Relaxed surfaces of TiTe2 (P-3m1)

Miller indices refer to the conventional cell with roughly a = 3.8 Å, c = 6.5 Å. A slab's termination, or an adsorbate's site, needn't be the most stable one. Unless it was free, the lattice is the bulk crystal's, which may come from another functional.

A (0001) slab with OH added as an adsorbate (1 H, 1 O, 12 Te and 6 Ti atoms), relaxed in RPBE with the first 9 atoms held:
20
Lattice="0 6.5475 0 -5.6703 3.2737 0 0 0 24.7723" pbc="T T F"
Te -1.89 1.091 4.728
Te -3.78 4.365 4.728
Te 0 4.365 4.728
Ti 0 0 6.482
Ti -1.89 3.274 6.482
Ti -3.78 6.548 6.482
Te -3.78 2.182 8.236
Te 0 2.182 8.236
Te -1.89 5.456 8.236
Te -4.077 4.144 13.36
Te -0.223 4.273 13.364
Te -2.262 7.547 13.361
Ti -2.025 3.234 15.094
Ti -4.079 6.218 15.092
Ti -0.467 6.509 15.091
Te -4.069 8.6 16.513
Te -0.301 2.044 16.912
Te -2.191 5.321 16.912
O -3.942 8.665 18.543
H -4.703 8.16 18.886

A (0001) slab with OH added as an adsorbate (1 H, 1 O, 12 Te and 6 Ti atoms), relaxed in RPBE with the first 9 atoms held:
20
Lattice="0 6.5475 0 -5.6703 3.2737 0 0 0 24.7723" pbc="T T F"
Te -1.89 1.091 4.728
Te -3.78 4.365 4.728
Te 0 4.365 4.728
Ti 0 0 6.482
Ti -1.89 3.274 6.482
Ti -3.78 6.548 6.482
Te -3.78 2.182 8.236
Te 0 2.182 8.236
Te -1.89 5.456 8.236
Te -1.511 1.094 13.696
Te -3.401 4.368 14.174
Te -5.291 7.641 14.172
Ti -1.509 3.029 15.775
Ti -5.504 3.4 15.774
Ti -3.186 6.675 15.776
O -1.508 1.094 16.635
H -1.502 1.098 17.612
Te -3.897 2.473 17.706
Te -1.51 4.885 17.706
Te -4.795 5.747 17.707

A (0001) slab (12 Te and 6 Ti atoms), relaxed in RPBE with the first 9 atoms held:
18
Lattice="0 6.5475 0 -5.6703 3.2737 0 0 0 24.7723" pbc="T T F"
Te -1.89 1.091 4.728
Te -3.78 4.365 4.728
Te 0 4.365 4.728
Ti 0 0 6.482
Ti -1.89 3.274 6.482
Ti -3.78 6.548 6.482
Te -3.78 2.182 8.236
Te 0 2.182 8.236
Te -1.89 5.456 8.236
Te -1.848 1.312 14.108
Te -3.739 4.585 14.108
Te -5.629 7.859 14.108
Ti -5.629 3.494 15.858
Ti -1.849 3.494 15.858
Ti -3.738 6.768 15.858
Te -3.738 2.403 17.608
Te -5.629 5.677 17.608
Te -1.849 5.677 17.608
